Relaxed structures from a DFT study of the reaction C3H9OSi* + H* → C3H10OSi at a full inhibitor layer of (dimethylamino)trimethylsilane (bound by SiMe3(NMe2) + H* → SiC3H9* + C2H7N; 2.7 per nm²) on amorphous Al2O3 with 7.2 OH per nm²

They can include metastable forms and reference structures, such as a clean host or a free molecule. Learned potentials proposed many of the starting structures, and made any amorphous part.

A slab (Al36C6H28O60Si2), relaxed in r2SCAN+rVV10 with the first 52 atoms held:
132
Lattice="10.3634 0 0 -0.0736 10.699 0 0 0 30" pbc="T T F"
H 0.559 4.656 6
H 9.607 0.713 6.199
H 5.632 10.403 6.731
O 0.467 5.129 6.829
O 9.748 10.666 6.761
H 9.216 6.821 7.071
O 5.081 10.394 7.52
H 5.85 3.325 7.611
H 1.074 0.032 7.696
O 8.667 6.339 7.703
O 9.895 2.857 7.856
O 7.309 9.059 7.923
O 7.394 1.112 8.008
O 5.21 2.731 8.013
O 2.407 3.369 8.13
Al 9.449 4.684 8.081
Al 1.776 5.05 8.104
O 2.843 6.349 8.106
Al 8.641 10.293 8.097
O 1.708 0.529 8.281
Al 1.059 2.227 8.485
Al 5.694 1.061 8.626
O 7.882 4.029 8.639
O 9.609 8.793 8.656
Al 8.473 2.212 8.85
Al 5.698 9.097 8.78
Al 8.071 7.672 8.858
O 3.776 9.044 9.201
Al 3.864 3.176 9.336
O 0.419 4.942 9.326
O 9.387 0.712 9.424
Al 3.141 7.388 9.432
O 4.031 1.361 9.509
O 6.329 7.542 9.528
Al 2.936 10.63 9.5
O 5.972 10.427 9.972
Al 6.879 4.149 10.114
O 0.801 2.328 10.245
O 5.134 4.168 10.174
Al 10.305 8.272 10.16
O 1.593 7.613 10.329
O 9.011 7.104 10.36
O 7.605 2.534 10.503
O 2.728 4.054 10.619
Al 0.226 0.58 10.739
O 4.096 6.629 10.674
Al 0.954 4.024 10.781
O 1.936 10.629 10.955
O 7.274 5.504 11.122
Al 5.875 6.843 11.183
O 9.971 9.604 11.252
Al 4.009 4.947 11.604
Al 5.845 10.083 11.624
Al 8.898 5.946 11.701
O 10.11 4.625 11.965
Al 7.997 1.723 12.055
Al 1.999 7.293 12.112
O 9.714 1.293 12.159
O 6.351 8.428 12.174
O 4.369 10.55 12.473
O 6.884 0.471 12.555
O 2.501 5.672 12.603
O 5.243 5.949 12.616
O 4.532 3.512 12.705
O 0.299 7.505 12.721
Al 2.543 10.431 12.704
Al 10.087 9.199 12.909
O 2.745 8.569 13.078
O 2.274 1.509 13.29
O 7.586 2.827 13.414
O 8.684 5.997 13.503
O 0.89 10.285 13.529
Al 0.405 1.277 13.668
Al 3.445 2.653 13.85
Al 5.925 3.325 13.806
Al 7.057 8.533 13.839
Al 9.902 4.536 13.876
Al 5.303 0.251 14.013
O 8.802 8.693 13.976
O -0.001 2.902 14.192
Al 5.133 6.155 14.321
Al 2.361 5.4 14.38
O 5.023 1.908 14.518
Al 10.003 7.156 14.497
O 0.658 5.659 14.632
O 9.305 0.821 14.781
O 6.511 7.159 14.761
O 6.53 9.971 14.787
Al 8.68 2.536 14.933
O 2.923 3.891 14.888
O 6.079 4.73 14.88
O 3.543 6.684 14.884
O 3.755 10.111 14.859
Al 2.844 8.402 14.964
Al 7.665 5.699 15.056
O 0.99 8.18 15.243
O 8.672 4.26 15.317
Al 7.979 10.643 15.621
H 3.642 10.406 15.774
O 8.862 6.827 15.935
O 7.53 1.655 16.127
H 0.928 8.292 16.201
H 8.543 7.651 16.345
H 6.704 1.968 16.505
O 2.979 8.603 16.734
O 8.41 9.567 16.888
H 6.06 7.833 17.138
H 5.391 10.655 17.249
H 1.026 10.475 17.287
H 0.065 1.168 17.63
H 5.04 6.56 17.835
H 3.92 0.585 17.871
C 0.397 0.198 18.012
C 5.391 7.588 17.966
Si 3.947 8.777 18.021
C 4.632 10.536 18.029
H 0.192 7.621 18.23
Si 9.233 9.756 18.303
H 0.95 0.387 18.935
H 8.951 7.378 18.911
H 5.975 7.626 18.891
C 9.795 8.071 18.874
H 5.189 0.078 18.979
H 7.78 0.762 19.264
H 2.575 7.492 19.635
C 2.995 8.5 19.602
C 8.106 10.498 19.592
H 2.168 9.206 19.704
H 7.26 9.839 19.803
H 10.222 8.13 19.878
H 3.646 8.619 20.473
H 8.64 10.664 20.531
